Relaxed point defects in CdAgGaTe3 (C222)

Each is one defect in a periodic cell, named by the atoms that it adds and removes. Nearby atoms may have rearranged, and its site needn't be the most stable one. Unless it was free, the lattice is the bulk crystal's, which may come from another functional.

One Ag vacancy (Ag17Cd18Ga18Te54, charge -1), relaxed in r2SCAN+rVV10:
107
Lattice="9.4299 -9.3306 -6.4651 9.4299 9.3306 -6.4651 9.4299 -9.3306 12.9303" pbc="T T T"
Te 17.34 -1.684 -11.293
Cd 15.7 0 -9.694
Te 17.284 -4.679 -8.206
Te 14.145 4.657 -8.21
Te 14.086 -1.678 -8.105
Te 20.382 -1.69 -8.113
Ag 12.471 -6.013 -6.55
Cd 9.43 -9.306 -6.465
Ag 18.872 -6.123 -6.476
Ag 15.698 -3.225 -6.476
Ag 22.008 -3.201 -6.464
Ag 9.427 3.172 -6.465
Ag 12.575 6.111 -6.473
Cd 12.5 -0.079 -6.39
Te 10.925 -1.882 -4.96
Te 10.952 -7.605 -4.834
Te 17.233 -7.637 -4.83
Te 8.019 -4.476 -4.816
Te 17.333 -1.697 -4.839
Te 7.809 1.639 -4.825
Te 14.076 1.666 -4.835
Te 14.114 -4.67 -4.743
Te 20.438 -4.667 -4.733
Te 10.999 4.651 -4.742
Cd 12.553 -9.313 -3.254
Ga 9.381 -6.119 -3.276
Ga 6.314 -3.203 -3.278
Ga 12.519 -3.113 -3.275
Cd 9.498 -0.101 -3.31
Cd 18.86 -9.321 -3.234
Ga 15.694 -6.17 -3.25
Ga 22.022 -6.166 -3.217
Ga 18.857 -3.151 -3.234
Cd 15.711 -0.007 -3.236
Ga 6.29 3.117 -3.25
Ga 12.565 3.133 -3.234
Ga 9.424 6.168 -3.239
Te 7.901 -7.623 -1.661
Te 10.999 -4.666 -1.738
Te 17.282 -4.672 -1.738
Te 7.791 -1.682 -1.658
Te 14.083 -1.697 -1.655
Te 11.031 1.653 -1.666
Te 14.138 4.66 -1.738
Te 17.244 -11.021 -1.638
Te 14.189 -7.644 -1.642
Te 20.486 -7.637 -1.636
Te 20.383 -1.697 -1.63
Te 4.724 1.73 -1.625
Cd 9.42 -9.319 -0.018
Cd 15.714 -9.326 0.003
Cd 22.017 -9.313 0.029
Ag 6.274 -6.124 0.004
Ag 12.569 -6.109 -0.004
Ag 18.848 -6.123 0.01
Ag 9.419 -3.201 -0.021
Ag 15.712 -3.214 -0.003
Ag 22.022 -3.222 0.006
Cd 6.273 0.014 -0.028
Cd 12.58 0.003 -0.002
Te 10.954 -7.645 1.641
Te 23.568 -7.598 1.625
Te 4.758 -1.683 1.635
Te 11.05 -1.691 1.639
Te 17.335 -1.692 1.642
Te 14.101 1.691 1.641
Te 17.288 -13.994 1.735
Te 14.208 -11.024 1.655
Te 20.498 -11.011 1.655
Te 17.256 -7.672 1.668
Te 7.856 -4.662 1.726
Te 14.147 -4.671 1.74
Te 20.435 -4.674 1.74
Cd 12.576 -9.337 3.236
Ga 9.429 -6.175 3.232
Ga 15.715 -6.2 3.237
Ga 21.998 -6.21 3.247
Ga 18.859 -3.161 3.239
Ga 6.283 -3.146 3.23
Ga 12.58 -3.144 3.241
Cd 15.737 0.018 3.25
Ga 18.909 -15.447 3.272
Ga 21.975 -12.526 3.278
Ga 15.768 -12.443 3.274
Cd 18.79 -9.43 3.309
Te 14.175 -14.002 4.742
Te 11.005 -4.666 4.738
Te 17.287 -4.68 4.741
Te 17.339 -16.936 4.832
Te 20.274 -13.806 4.813
Te 14.21 -7.669 4.84
Te 20.479 -7.688 4.824
Te 7.906 -7.646 4.823
Te 14.105 -1.679 4.833
Te 20.377 -1.685 4.827
Te 17.363 -11.211 4.958
Cd 15.788 -9.414 6.391
Ag 15.821 -15.343 6.548
Cd 9.441 -9.32 6.482
Ag 6.293 -6.108 6.465
Ag 12.586 -6.122 6.463
Ag 9.443 -3.202 6.484
Ag 15.715 -3.221 6.474
Te 14.203 -11.012 8.106
Te 10.96 -7.624 8.124
Te 14.144 -4.672 8.212
Cd 12.589 -9.332 9.694

Ag in place of one Cd atom (Ag19Cd17Ga18Te54, charge -1), relaxed in r2SCAN+rVV10:
108
Lattice="9.4299 -9.3306 -6.4651 9.4299 9.3306 -6.4651 9.4299 -9.3306 12.9303" pbc="T T T"
Te 17.35 -1.681 -11.287
Ga 18.879 -3.122 -9.658
Cd 15.729 0 -9.697
Te 17.282 -4.667 -8.2
Te 14.096 -1.683 -8.107
Te 20.419 -1.655 -8.147
Ag 12.545 -6.109 -6.451
Ag 18.851 -6.118 -6.464
Ag 15.714 -3.213 -6.461
Ag 21.967 -3.198 -6.489
Cd 12.573 0.003 -6.461
Cd 18.882 -0.036 -6.501
Ag 9.434 3.226 -6.454
Cd 9.457 -9.284 -6.426
Ag 12.605 6.131 -6.448
Te 10.996 -7.659 -4.796
Te 17.234 -7.637 -4.822
Te 11.049 -1.684 -4.821
Te 17.336 -1.68 -4.822
Te 7.809 1.693 -4.82
Te 14.101 1.691 -4.824
Te 7.853 -4.657 -4.728
Te 14.153 -4.668 -4.724
Te 20.43 -4.662 -4.734
Te 11 4.677 -4.724
Ga 9.449 -6.211 -3.276
Ag 12.571 -9.321 -3.238
Ga 15.694 -6.21 -3.191
Ga 21.995 -6.18 -3.236
Ga 12.57 -3.165 -3.23
Ga 6.292 -3.142 -3.229
Ga 18.854 -3.15 -3.231
Cd 9.427 0.001 -3.228
Cd 15.718 -0.001 -3.234
Ga 6.277 3.141 -3.211
Ga 12.576 3.163 -3.233
Te 14.151 -7.666 -1.673
Te 4.714 -4.661 -1.733
Te 10.99 -4.673 -1.738
Te 17.29 -4.662 -1.731
Te 17.229 -11.012 -1.644
Te 7.912 -7.64 -1.646
Te 20.476 -7.645 -1.639
Te 7.811 -1.674 -1.638
Te 14.096 -1.686 -1.64
Te 20.386 -1.677 -1.648
Te 4.756 1.69 -1.617
Te 11.05 1.693 -1.642
Cd 15.69 -9.287 -0.036
Cd 22.004 -9.326 0
Ag 6.294 -6.118 -0.007
Ag 12.597 -6.122 -0.016
Ag 18.863 -6.108 0.006
Ag 9.434 -3.211 -0.006
Ag 15.719 -3.208 0.007
Ag 22.006 -3.203 -0.001
Cd 6.259 -0.031 0.04
Cd 12.574 0.005 -0.001
Te 14.191 -11.014 1.616
Te 20.474 -11.01 1.631
Te 10.956 -7.645 1.621
Te 17.246 -7.646 1.646
Te 23.53 -7.644 1.64
Te 11.054 -1.683 1.642
Te 17.344 -1.68 1.644
Te 14.103 1.695 1.639
Te 17.287 -13.988 1.725
Te 7.86 -4.662 1.73
Te 14.143 -4.666 1.738
Te 20.436 -4.656 1.744
Te 4.724 -1.658 1.677
Ga 18.851 -15.507 3.231
Ga 15.706 -12.466 3.215
Ga 21.997 -12.472 3.229
Cd 12.575 -9.328 3.209
Cd 18.86 -9.325 3.232
Ga 9.434 -6.185 3.209
Ga 15.726 -6.176 3.234
Ga 22.009 -6.18 3.237
Ga 6.266 -3.116 3.191
Ga 12.58 -3.144 3.237
Cd 9.418 0 3.23
Cd 15.719 0.007 3.235
Ga 18.872 -3.132 3.25
Te 14.142 -13.992 4.721
Te 20.428 -13.99 4.725
Te 10.999 -4.666 4.725
Te 17.291 -4.656 4.739
Te 4.716 -4.65 4.724
Te 17.333 -16.974 4.823
Te 17.233 -11.011 4.819
Te 7.906 -7.635 4.818
Te 14.191 -7.642 4.819
Te 20.475 -7.64 4.829
Te 14.104 -1.681 4.832
Te 20.385 -1.679 4.849
Ag 9.422 -3.2 6.449
Ag 15.714 -15.437 6.462
Ag 18.854 -12.535 6.463
Cd 9.43 -9.321 6.461
Cd 15.715 -9.323 6.469
Ag 6.281 -6.102 6.451
Ag 12.576 -6.11 6.465
Ag 15.725 -3.199 6.481
Te 14.188 -11.005 8.113
Te 10.958 -7.64 8.11
Te 14.147 -4.663 8.206
Cd 12.572 -9.324 9.722
